Relaxed structures from a DFT study of the aqueous equilibrium [Hf(OH)2(H2O)6]²⁺ + HSO4⁻ + H⁺ ⇌ [Hf(SO4)(H2O)7]²⁺ + H2O; ligand, in any protonation state: sulfate

They can include metastable forms and fragments. Learned potentials proposed many of the starting structures.

A dissolved species (14 H, 1 Hf, 11 O and 1 S atoms, charge +2, singlet), relaxed in B3LYP-D4 in a continuum of water:
27
pbc="F F F"
Hf 0.25 -0.113 -0.175
O -1.67 0.619 -0.415
S -2.713 1.488 0.343
O -3.916 1.534 -0.463
O -2.911 0.822 1.646
O -2.074 2.809 0.51
O -0.958 -2.024 -0.067
O 1.614 -1.822 -0.821
O 0.415 2.017 0.4
O 1.88 0.827 -1.416
O -0.491 -0.19 1.943
O -0.253 -0.439 -2.339
O 1.987 -0.23 1.238
H 0.407 -0.739 -2.986
H -0.529 -2.85 0.214
H 2.6 0.268 -1.755
H 2.113 -2.315 -0.147
H -0.393 -1.033 2.417
H 1.921 0.198 2.109
H -0.444 2.518 0.523
H -1.446 0.097 2.036
H 1.305 -2.472 -1.475
H -1.817 -1.986 0.387
H 1.053 2.31 1.071
H 2.27 1.672 -1.134
H 2.892 -0.084 0.911
H -1.091 -0.883 -2.552

A dissolved species (12 H, 1 Hf, 10 O and 1 S atoms, charge +2, singlet), relaxed in B3LYP-D4 in a continuum of water:
24
pbc="F F F"
Hf 0.024 0.047 0.075
O 0.161 -0.55 -1.975
S -1.082 -1.465 -2.086
O -1.556 -1.286 -0.637
O -2.036 -0.915 -3.021
O -0.688 -2.831 -2.342
O -1.751 1.379 -0.147
O 0.849 1.146 1.826
O 2.252 -0.098 -0.316
O 0.63 2.036 -0.798
O -1.216 -0.503 1.881
O 0.805 -1.887 0.822
H 1.563 1.798 1.718
H -1.582 0.226 2.412
H -2.627 1.012 0.064
H 1.623 -2.261 0.451
H 0.09 2.419 -1.511
H 2.565 -0.118 -1.237
H -1.947 -1.126 1.726
H 1.559 2.17 -1.051
H 0.987 0.703 2.681
H 2.89 0.426 0.197
H -1.738 2.297 0.176
H 0.226 -2.62 1.091

A dissolved species (12 H, 1 Hf, 10 O and 1 S atoms, charge +2, singlet), relaxed in B3LYP-D4 in a continuum of water:
24
pbc="F F F"
Hf -0.035 0.001 -0.064
O 1.805 -0.611 0.937
S 1.643 0.185 2.241
O 0.289 0.839 1.88
O 1.495 -0.697 3.375
O 2.675 1.188 2.375
O -2.138 -0.132 0.75
O -1.295 -0.216 -1.885
O 1.081 -1.279 -1.552
O -0.907 2.073 -0.288
O -0.468 -2.063 0.652
O 1.46 1.36 -0.963
H -2.201 0.134 -1.931
H -2.273 -0.57 1.608
H -1.291 -2.527 0.419
H 2.331 1.088 -1.297
H 0.651 -2.104 -1.839
H -0.974 2.646 0.495
H -2.689 0.669 0.758
H 0.249 -2.72 0.642
H -1.693 2.237 -0.836
H 1.212 2.203 -1.378
H -0.922 -0.188 -2.783
H 1.995 -1.515 -1.316

A dissolved species (14 H, 1 Hf, 11 O and 1 S atoms, charge +2, singlet), relaxed in B3LYP-D4 in a continuum of water:
27
pbc="F F F"
Hf -0.18 -0.25 -0.087
O -0.044 1.266 1.329
S 0.994 2.322 1.805
O 0.37 3.117 2.843
O 2.153 1.543 2.286
O 1.337 3.108 0.601
O -0.301 -2.36 0.676
O 1.141 1.174 -1.179
O 1.71 -0.689 0.985
O -1.635 -1.157 -1.547
O -1.558 1.342 -0.941
O -2.005 -0.429 1.214
O 1.044 -1.403 -1.604
H -1.007 -2.96 0.382
H 0.499 -2.895 0.814
H 2.032 0.865 -1.415
H 1.266 2.036 -0.681
H 2.068 0.067 1.537
H 2.45 -1.098 0.508
H -2.593 -1.031 -1.433
H -1.501 -2.062 -1.878
H -1.622 1.43 -1.907
H -1.462 2.243 -0.587
H -2.489 0.387 1.428
H -2.672 -1.111 1.02
H 0.932 -2.368 -1.647
H 1.072 -1.088 -2.524

A dissolved species (14 H, 1 Hf, 11 O and 1 S atoms, charge +2, singlet), relaxed in B3LYP-D4 in a continuum of water:
27
pbc="F F F"
Hf -0.282 0.064 0.119
O 1.676 -0.868 0.08
S 2.777 -0.919 -0.953
O 3.712 -1.972 -0.676
O 2.045 -1.291 -2.282
O 3.344 0.417 -1.091
O -0.775 -2.051 -0.577
O -2.431 -0.315 0.652
O -1.448 1.898 -0.545
O -0.436 1.339 1.977
O 1.216 1.751 -0.032
O -0.088 0.005 -1.923
O -0.112 -1.368 1.895
H 1.132 -0.78 -2.303
H -1.099 -2.702 0.067
H -1.307 -2.151 -1.384
H -2.701 -1.163 1.045
H -2.949 0.381 1.092
H -1.998 2.38 0.096
H -1.973 1.821 -1.36
H -0.3 2.301 1.944
H -1.141 1.171 2.626
H 0.904 2.566 -0.458
H 2.085 1.52 -0.44
H -0.053 0.836 -2.422
H -0.578 -1.192 2.73
H 0.78 -1.678 2.124

A dissolved species with 12 outer waters (36 H, 1 Hf, 22 O and 1 S atoms, charge +2, singlet), relaxed in B3LYP-D4 in a continuum of water:
60
pbc="F F F"
Hf -0.037 -0.965 -0.162
O 0.673 -2.01 1.656
S 1.87 -2.749 1.063
O 1.759 -2.214 -0.366
O 3.112 -2.311 1.687
O 1.681 -4.183 1.107
O -1.212 -0.186 1.65
O -1.602 0.302 -1.056
O -0.41 -2.1 -2.065
O 1.279 0.572 0.773
O -1.614 -2.462 0.162
O 1.09 0.154 -1.743
H -2.235 0.761 -0.447
H -0.633 0.14 2.39
H -2.049 -2.554 1.06
H 1.012 -0.182 -2.672
H -1.34 -2.32 -2.308
H 1.183 0.746 1.754
H -1.877 0.521 1.486
H -2.288 -2.637 -0.539
H 1.441 1.42 0.332
H 2.082 0.261 -1.612
H -1.314 1.007 -1.701
H 0.088 -1.892 -2.897
O 1.118 -1.21 -4.043
H 2.087 -1.436 -3.996
H 0.915 -0.942 -4.951
O 3.685 -1.716 -3.466
H 3.819 -0.99 -2.812
H 4.38 -1.598 -4.131
O 3.709 0.334 -1.6
H 4.087 0.171 -0.691
H 4.08 1.178 -1.897
O -1.779 3.85 -0.388
H -1.094 4.268 0.156
H -1.297 3.421 -1.13
O -3.04 -2.757 -2.107
H -3.731 -2.113 -2.334
H -3.368 -3.617 -2.414
O 4.665 -0.185 0.853
H 4.093 -0.913 1.187
H 4.502 0.558 1.455
O 0.65 0.811 3.299
H 0.382 1.686 3.701
H 1.09 0.294 3.989
O -2.602 -2.493 2.609
H -2.307 -1.565 2.678
H -3.568 -2.46 2.685
O -0.273 3.101 4.283
H -1.218 3.03 3.991
H 0.07 3.899 3.854
O -2.858 2.754 3.479
H -2.896 2.352 2.585
H -3.31 2.121 4.059
O -0.654 2.353 -2.467
H 0.258 2.011 -2.433
H -0.838 2.537 -3.401
O -2.944 1.764 0.8
H -2.569 2.599 0.396
H -3.902 1.782 0.649

A dissolved species with 12 outer waters (36 H, 1 Hf, 22 O and 1 S atoms, charge +2, singlet), relaxed in B3LYP-D4 in a continuum of water:
60
pbc="F F F"
Hf 0.31 0.644 0.111
O 2.304 0.579 1.097
S 1.902 1.054 2.484
O 0.412 1.248 2.226
O 2.113 -0.011 3.467
O 2.551 2.295 2.842
O -1.749 0.011 0.839
O -0.846 0.328 -1.718
O 1.834 -0.433 -1.254
O -0.931 2.502 0.258
O 0.303 -1.462 0.797
O 1.346 2.239 -0.956
H -1.759 -0.07 -1.686
H -1.895 -0.024 1.833
H -0.421 -2.012 0.383
H 2.264 2.088 -1.311
H 1.504 -0.728 -2.142
H -1.456 2.618 1.102
H -2.483 0.544 0.495
H 1.149 -1.973 0.676
H -1.538 2.711 -0.497
H 0.865 2.861 -1.583
H -0.397 -0.092 -2.503
H 2.264 -1.213 -0.826
O 0.085 3.846 -2.618
H 0.298 3.63 -3.539
H -0.866 3.618 -2.511
O -2.197 0.102 3.427
H -1.461 -0.347 3.925
H -3.02 -0.313 3.728
O -3.188 -0.957 -1.661
H -3.589 -1.153 -2.523
H -3.906 -0.597 -1.116
O -0.334 -3.533 -2.965
H -0.732 -3.398 -2.072
H 0.382 -4.173 -2.832
O -2.481 3.084 -1.888
H -3.194 3.737 -1.809
H -2.885 2.304 -2.302
O 3.91 -2.015 2.621
H 3.897 -2.76 3.241
H 3.295 -1.353 3.004
O -0.144 -1.112 4.69
H -0.156 -2.063 4.505
H 0.673 -0.779 4.259
O 0.53 -1.06 -3.489
H 0.762 -0.895 -4.415
H 0.235 -2.01 -3.409
O -1.525 -2.893 -0.543
H -2.003 -3.595 -0.075
H -2.215 -2.274 -0.878
O 2.69 -2.516 0.27
H 3.209 -2.399 1.112
H 2.789 -3.441 0.001
O -2.246 2.785 2.57
H -2.269 1.89 2.975
H -3.174 3.049 2.482
O 3.788 1.543 -1.798
H 3.983 1.702 -2.735
H 3.41 0.642 -1.764

A dissolved species with 12 outer waters (38 H, 1 Hf, 23 O and 1 S atoms, charge +2, singlet), relaxed in B3LYP-D4 in a continuum of water:
63
pbc="F F F"
Hf 0.312 0.913 0.185
O -1.537 1.956 0.379
S -2.385 2.698 1.414
O -3.635 3.082 0.757
O -2.623 1.741 2.522
O -1.606 3.86 1.869
O -1.167 -0.7 -0.024
O 1.367 -0.807 -0.838
O 0.789 2.774 1.322
O 1.936 1.988 -0.945
O -0.281 0.388 2.312
O -0.384 1.239 -1.867
O 2.104 0.312 1.387
H 0.206 1.012 -2.641
H -1.014 -1.636 -0.317
H 2.518 2.583 -0.409
H 0.944 -1.204 -1.644
H -0.294 -0.591 2.513
H 2.056 0.544 2.328
H 0.082 3.412 1.584
H -1.162 0.75 2.573
H 1.511 -1.582 -0.221
H -2.04 -0.673 0.452
H 1.686 3.173 1.365
H 2.546 1.45 -1.502
H 3.046 0.477 1.087
H -1.311 0.94 -2.113
O 1.466 -2.94 0.748
H 2.269 -3.415 1.007
H 0.975 -2.732 1.581
O -4.676 0.955 -0.685
H -4.423 1.787 -0.219
H -5.609 1.055 -0.926
O -0.943 -3.311 -0.626
H -1.595 -3.493 0.087
H -0.068 -3.449 -0.206
O -3.526 -0.651 1.252
H -4.1 -0.241 0.564
H -3.344 0.077 1.882
O 1.059 0.429 -3.947
H 0.789 -0.5 -3.806
H 1.992 0.457 -3.681
O -2.798 0.485 -2.642
H -2.8 -0.473 -2.788
H -3.499 0.642 -1.963
O -0.244 -2.242 2.761
H -0.124 -2.514 3.684
H -1.095 -2.652 2.46
O -2.553 -3.199 1.654
H -3.141 -3.826 2.101
H -3.066 -2.364 1.553
O 4.568 0.855 0.577
H 5.303 0.349 0.956
H 4.512 0.603 -0.375
O 0.228 -2.128 -2.932
H 0.821 -2.826 -3.253
H -0.406 -2.588 -2.346
O 3.41 3.345 0.869
H 3.915 4.149 0.674
H 4.053 2.603 0.91
O 3.736 0.211 -1.958
H 4.167 -0.078 -2.777
H 3.085 -0.48 -1.717

A dissolved species with 12 outer waters (38 H, 1 Hf, 23 O and 1 S atoms, charge +2, singlet), relaxed in B3LYP-D4 in a continuum of water:
63
pbc="F F F"
Hf -0.16 0.693 -0.24
O -2.191 1.277 -0.599
S -3.326 2.071 0.047
O -4.499 1.944 -0.82
O -3.56 1.459 1.379
O -2.875 3.466 0.181
O -1.248 -1.243 -0.072
O 1.294 -0.951 -0.728
O -0.257 2.843 0.27
O 1.377 1.738 -1.493
O -1.01 0.671 1.868
O -0.582 0.275 -2.376
O 1.526 0.888 1.18
H 0.169 0.088 -2.985
H -0.793 -2.028 0.328
H 2.085 2.335 -1.129
H 0.987 -1.674 -1.34
H -0.962 -0.189 2.368
H 1.524 0.404 2.052
H -1.126 3.306 0.307
H -1.965 0.93 1.882
H 1.77 -1.4 0.018
H -2.186 -1.257 0.28
H 0.45 3.389 0.728
H 1.76 1.236 -2.248
H 2.457 0.821 0.849
H -1.362 -0.305 -2.639
O 1.818 0.156 -3.673
H 1.976 0.524 -4.557
H 2.351 -0.653 -3.626
O 3.379 3.204 -0.474
H 3.884 2.42 -0.153
H 3.967 3.688 -1.074
O 0.448 -2.917 -2.349
H -0.21 -3.428 -1.851
H 1.138 -3.56 -2.573
O 1.728 -0.625 3.366
H 2.12 -0.318 4.197
H 0.835 -0.988 3.58
O 1.649 4.303 1.337
H 1.886 4.044 2.24
H 2.392 3.986 0.769
O -2.599 -1.222 -3.146
H -3.423 -1.053 -2.624
H -2.38 -2.152 -2.978
O 2.423 -2.313 1.317
H 2.384 -1.768 2.137
H 3.306 -2.709 1.283
O 4.145 0.761 0.448
H 4.746 0.614 1.196
H 4.386 0.091 -0.212
O -4.834 -0.679 -1.65
H -5.71 -0.868 -2.017
H -4.83 0.283 -1.433
O -0.113 -3.304 1.244
H -0.275 -4.238 1.049
H 0.864 -3.173 1.25
O -3.739 -1.333 0.845
H -3.816 -0.428 1.212
H -4.253 -1.29 0.009
O -0.791 -1.611 3.27
H -0.684 -2.371 2.65
H -1.464 -1.863 3.92

A dissolved species with 12 outer waters (25 H, 16 O and 1 S atoms, charge -1, singlet), relaxed in B3LYP-D4 in a continuum of water:
42
pbc="F F F"
O 3.18 -0.751 -0.305
S 1.846 -0.353 0.125
O 1.336 -1.398 1.177
O 1.816 0.918 0.852
O 0.882 -0.377 -0.993
H 1.266 -2.378 0.793
O 1.16 -3.74 0.274
H 1.867 -3.782 -0.416
H 0.309 -3.774 -0.232
O -1.784 -1.003 -0.473
H -2.244 -0.537 -1.213
H -0.84 -0.767 -0.612
O -2.071 1.044 1.463
H -2.026 0.269 0.859
H -1.382 0.88 2.144
O -0.338 1.781 -2.39
H 0.192 1.008 -2.112
H -0.407 2.285 -1.546
O -0.185 5.004 1.795
H -0.253 4.225 1.188
H -1.061 5.418 1.767
O 3.048 -3.331 -1.72
H 3.305 -2.484 -1.308
H 2.306 -3.075 -2.317
O 0.74 -2.377 -2.994
H 0.812 -1.602 -2.4
H 0.054 -2.921 -2.553
O -2.753 0.483 -2.587
H -1.926 1.029 -2.571
H -3.464 1.095 -2.346
O -1.135 -3.556 -1.204
H -1.863 -4.195 -1.224
H -1.527 -2.69 -0.925
O 0.165 0.955 3.151
H 0.819 0.894 2.422
H 0.373 0.218 3.745
O 0.277 3.588 4.182
H 0.099 4.122 3.376
H 0.25 2.66 3.866
O -0.31 2.761 0.22
H -1.029 2.208 0.62
H 0.498 2.244 0.418

A dissolved species (14 H, 1 Hf, 11 O and 1 S atoms, charge +2, singlet), relaxed in B3LYP-D4 in a continuum of water:
27
pbc="F F F"
Hf -0.306 -0.026 -0.097
O 1.734 -0.12 -0.553
S 3.096 0.126 0.144
O 4.141 -0.057 -0.843
O 3.031 1.507 0.671
O 3.161 -0.855 1.249
O -1.907 -0.98 1.146
O 0.042 -2.145 -0.734
O 0.583 -0.886 1.756
O -1.916 -0.543 -1.619
O -1.978 1.502 0.102
O -0.029 1.216 -1.932
O 0.448 1.768 0.969
H -1.783 -1.871 1.515
H -2.853 -0.871 0.948
H 0.837 -2.603 -0.411
H -0.69 -2.785 -0.702
H 1.58 -0.972 1.771
H 0.291 -0.561 2.623
H -1.641 -0.637 -2.547
H -2.508 -1.292 -1.428
H -2.202 1.854 0.981
H -2.819 1.297 -0.343
H -0.705 1.843 -2.24
H 0.842 1.617 -2.089
H 0.1 2.635 0.701
H 1.452 1.839 0.961

A dissolved species (12 H, 1 Hf, 10 O and 1 S atoms, charge +2, singlet), relaxed in B3LYP-D4 in a continuum of water:
24
pbc="F F F"
Hf 0.001 -0.097 0.047
O 1.02 1.777 0.202
S -0.137 2.753 -0.119
O -1.223 1.681 -0.292
O 0.114 3.449 -1.359
O -0.416 3.602 1.016
O -1.235 0.056 1.895
O 0.052 -2.319 0.109
O 1.254 -0.528 1.869
O 0.047 -0.021 -2.176
O -2.003 -0.842 -0.667
O 2.113 -0.6 -0.611
H -1.216 -0.635 2.58
H -2.16 0.346 1.805
H 0.818 -2.8 0.467
H -0.338 -2.87 -0.592
H 1.181 0.056 2.644
H 2.203 -0.659 1.701
H 0.847 0.239 -2.664
H -0.72 0.303 -2.68
H -2.655 -0.165 -0.919
H -2.475 -1.489 -0.114
H 2.251 -1.36 -1.202
H 2.676 0.123 -0.94

A dissolved species (14 H, 1 Hf, 11 O and 1 S atoms, charge +2, singlet), relaxed in B3LYP-D4 in a continuum of water:
27
pbc="F F F"
Hf 0.32 -0.027 0.074
O -1.362 0.022 -1.313
S -2.828 0.331 -1.134
O -3.594 -0.049 -2.287
O -2.969 1.718 -0.706
O -3.277 -0.596 0.043
O 1.978 1.355 -0.621
O 1.232 0.919 1.938
O -1.179 -0.379 1.422
O 1.019 -0.709 -1.978
O -0.224 -2.229 -0.068
O -0.456 2.087 0.23
O 2.165 -1.204 0.583
H -2.516 -0.579 0.758
H 2.547 1.813 0.02
H 2.517 1.146 -1.401
H 0.699 1.605 2.375
H 1.543 0.32 2.639
H -1.273 0.19 2.2
H 1.808 -1.274 -2.048
H 0.352 -1.071 -2.585
H -0.568 -2.658 0.733
H 0.337 -2.873 -0.53
H -1.405 2.199 -0.026
H 0.049 2.762 -0.252
H 2.108 -2.058 1.043
H 2.975 -0.761 0.889

A dissolved species with 12 outer waters (36 H, 1 Hf, 22 O and 1 S atoms, charge +2, singlet), relaxed in B3LYP-D4 in a continuum of water:
60
pbc="F F F"
Hf -0.316 0.921 0.159
O -0.385 2.146 1.983
S -1.012 3.42 1.413
O -1.183 2.939 -0.029
O -0.067 4.526 1.48
O -2.289 3.706 2.028
O -1.104 -0.531 1.645
O 0.263 -0.883 -0.955
O 1.408 0.177 1.3
O -0.598 1.392 -2.1
O -2.428 0.429 -0.294
O 1.497 2.093 -0.44
H -0.558 -0.852 2.417
H -1.6 -1.306 1.28
H 0.725 -1.586 -0.395
H -0.406 -1.343 -1.536
H 2.219 0.709 1.571
H 1.61 -0.789 1.284
H -0.225 2.272 -2.367
H -0.193 0.743 -2.699
H -2.883 0.789 -1.112
H -2.719 -0.498 -0.163
H 2.185 1.489 -0.82
H 1.351 2.807 -1.106
O 3.455 1.575 2.108
H 4.203 1.526 1.492
H 3.175 2.528 2.101
O 0.22 -1.437 3.767
H 0.244 -2.406 3.73
H 1.151 -1.168 3.714
O -1.594 -2.183 -2.357
H -1.299 -2.92 -2.915
H -2.16 -1.636 -2.926
O 3.89 -2.505 -0.74
H 3.704 -1.584 -1.027
H 4.704 -2.447 -0.217
O 2.929 0.056 -1.591
H 3.247 0.256 -2.485
H 2.043 -0.338 -1.716
O -3.432 1.496 -2.481
H -2.526 1.594 -2.831
H -3.883 0.899 -3.099
O -2.479 -2.379 0.273
H -3.372 -2.773 0.437
H -2.272 -2.491 -0.68
O 2.63 4.173 2.167
H 1.694 4.281 1.892
H 3.135 4.734 1.56
O -0.471 -4.087 1.384
H -0.554 -4.968 0.988
H -1.207 -3.562 0.997
O 1.553 -2.422 0.682
H 2.385 -2.727 0.253
H 0.975 -3.181 0.939
O 0.69 3.744 -2.441
H 0.219 4.568 -2.236
H 1.236 3.936 -3.22
O -4.918 -3.43 0.86
H -5.644 -3.097 0.309
H -4.964 -4.395 0.767

A dissolved species with 12 outer waters (36 H, 1 Hf, 22 O and 1 S atoms, charge +2, singlet), relaxed in B3LYP-D4 in a continuum of water:
60
pbc="F F F"
Hf 0.14 0.133 -0.657
O 0.814 2.187 -0.265
S -0.459 2.969 -0.568
O -1.312 1.806 -1.068
O -0.256 3.962 -1.597
O -1.009 3.505 0.676
O -1.285 0.09 1.052
O 0.555 -1.989 -0.557
O 1.293 0.029 1.276
O 0.296 0.339 -2.816
O -1.767 -0.865 -1.449
O 2.3 0.044 -1.167
H -1.218 -0.691 1.668
H -2.245 0.178 0.804
H 1.396 -2.308 -0.08
H -0.189 -2.612 -0.341
H 1.131 0.794 1.893
H 1.211 -0.785 1.796
H -0.496 0.425 -3.442
H 1.074 0.017 -3.333
H -2.568 -0.343 -1.222
H -1.928 -1.742 -1.021
H 2.62 -0.262 -2.046
H 3.013 -0.115 -0.486
O 1.327 -2.915 3.203
H 1.727 -2.346 3.881
H 1.341 -3.806 3.59
O 2.663 -2.768 0.746
H 2.289 -2.873 1.65
H 3.251 -1.984 0.803
O 0.969 2.256 2.71
H 0.328 2.778 2.191
H 0.613 2.225 3.612
O 4.168 -0.374 0.681
H 4.063 0.402 1.291
H 5.088 -0.355 0.377
O -3.835 3.066 0.661
H -4.251 3.289 1.507
H -2.886 3.282 0.778
O -1.745 -3.151 0.052
H -2.017 -4.077 -0.039
H -1.711 -2.943 1.017
O -1.688 0.617 -4.478
H -2.403 1.081 -3.971
H -2.066 -0.24 -4.73
O 2.631 -0.611 -3.777
H 2.683 -1.531 -4.084
H 3.197 -0.099 -4.377
O -1.22 -2.134 2.53
H -1.79 -2.165 3.314
H -0.323 -2.423 2.83
O -3.401 1.999 -2.876
H -2.747 1.981 -2.143
H -4.154 1.486 -2.544
O 3.802 1.867 2.227
H 4.257 1.887 3.082
H 2.869 2.083 2.431
O -3.752 0.414 0.067
H -3.888 1.375 0.274
H -4.498 -0.06 0.464

A dissolved species with 12 outer waters (38 H, 1 Hf, 23 O and 1 S atoms, charge +2, singlet), relaxed in B3LYP-D4 in a continuum of water:
63
pbc="F F F"
Hf 0.355 -0.025 -0.071
O 2.479 -0.231 -0.28
S 3.878 0.234 0.092
O 4.636 0.402 -1.154
O 3.736 1.534 0.798
O 4.471 -0.783 0.97
O -1.354 -1.013 1.093
O 0.817 -2.169 -0.039
O 0.846 0.066 2.05
O -1.092 -0.947 -1.487
O -1.319 1.478 -0.124
O 0.791 0.675 -2.136
O 1.141 2.076 0.32
H -1.231 -1.352 2.008
H -2.272 -0.669 0.974
H 1.62 -2.549 0.425
H 0.097 -2.838 -0.109
H 1.542 0.603 2.536
H 0.46 -0.588 2.696
H -1.501 -0.555 -2.305
H -1.467 -1.837 -1.305
H -1.188 2.235 0.472
H -2.258 1.126 0.039
H 0.098 1.258 -2.528
H 1.663 1.106 -2.357
H 1.098 2.725 -0.434
H 2.095 2.055 0.58
O 3.063 1.93 -2.791
H 3.76 1.441 -2.288
H 3.292 1.84 -3.729
O -2.289 0.21 -3.572
H -1.904 1.112 -3.569
H -2.148 -0.141 -4.465
O -0.361 -1.788 3.491
H -0.655 -1.594 4.393
H 0.281 -2.551 3.55
O 2.734 1.368 3.331
H 3.271 1.549 2.525
H 2.456 2.238 3.656
O 1.509 -3.704 3.517
H 2.071 -3.492 2.735
H 1.187 -4.605 3.36
O -4.627 -0.19 -2.099
H -3.855 -0.064 -2.697
H -4.911 -1.105 -2.245
O -3.569 0.31 0.344
H -4.239 0.739 0.931
H -4.017 0.088 -0.514
O 1.258 3.779 -1.785
H 1.547 4.687 -1.609
H 2.02 3.325 -2.208
O -1.104 2.604 -2.734
H -1.394 2.393 -1.825
H -0.355 3.224 -2.596
O -1.455 -3.539 -0.693
H -2.119 -3.796 -0.033
H -1.419 -4.275 -1.324
O 2.951 -3.034 1.247
H 3.426 -3.768 0.828
H 3.559 -2.254 1.195
O -5.422 1.477 1.982
H -5.387 1.131 2.888
H -5.299 2.435 2.083

A dissolved species with 12 outer waters (38 H, 1 Hf, 23 O and 1 S atoms, charge +2, singlet), relaxed in B3LYP-D4 in a continuum of water:
63
pbc="F F F"
Hf 0.363 0.099 -0.174
O 2.358 -0.025 -0.983
S 3.808 0.233 -0.581
O 4.663 -0.075 -1.714
O 3.888 1.658 -0.176
O 4.083 -0.644 0.589
O -0.997 -0.856 1.294
O 0.735 -2.032 -0.765
O 1.547 -0.614 1.572
O -1.36 -0.55 -1.457
O -1.18 1.604 0.359
O 0.373 1.343 -2.019
O 1.313 1.96 0.67
H -0.906 -1.837 1.457
H -1.971 -0.689 1.237
H 1.601 -2.465 -0.514
H 0.035 -2.689 -0.625
H 2.526 -0.652 1.462
H 1.337 -0.174 2.452
H -1.149 -0.641 -2.429
H -1.838 -1.377 -1.18
H -1.273 1.831 1.322
H -2.088 1.531 -0.039
H -0.396 1.958 -2.149
H 1.187 1.916 -2.134
H 0.952 2.812 0.302
H 2.29 2.002 0.535
O 1.485 -4.465 1.871
H 1.593 -5.419 1.735
H 2.101 -4.041 1.229
O -1.559 3.233 -2.202
H -1.759 3.646 -3.056
H -2.414 2.936 -1.844
O -2.659 -2.761 -0.576
H -2.988 -3.439 -1.185
H -2.103 -3.226 0.09
O -0.587 -0.621 -4.003
H -0.022 0.16 -3.863
H -1.245 -0.341 -4.659
O 2.412 3.081 -2.182
H 3.057 2.716 -1.542
H 1.888 3.719 -1.654
O 0.459 4.229 -0.527
H 0.282 5.056 -0.053
H -0.347 4.031 -1.054
O -3.707 -0.75 0.979
H -4.29 -0.987 1.717
H -3.618 -1.562 0.43
O -1.009 -3.505 1.543
H -1.515 -3.817 2.308
H -0.102 -3.907 1.636
O -3.539 1.282 -0.888
H -3.867 0.655 -0.204
H -3.076 0.69 -1.509
O 3.03 -3.128 0.01
H 3.566 -2.337 0.255
H 3.551 -3.62 -0.643
O -1.291 2.132 2.992
H -2.121 1.85 3.409
H -1.204 3.073 3.217
O 0.922 0.626 3.802
H 0.654 0.036 4.524
H 0.118 1.152 3.584
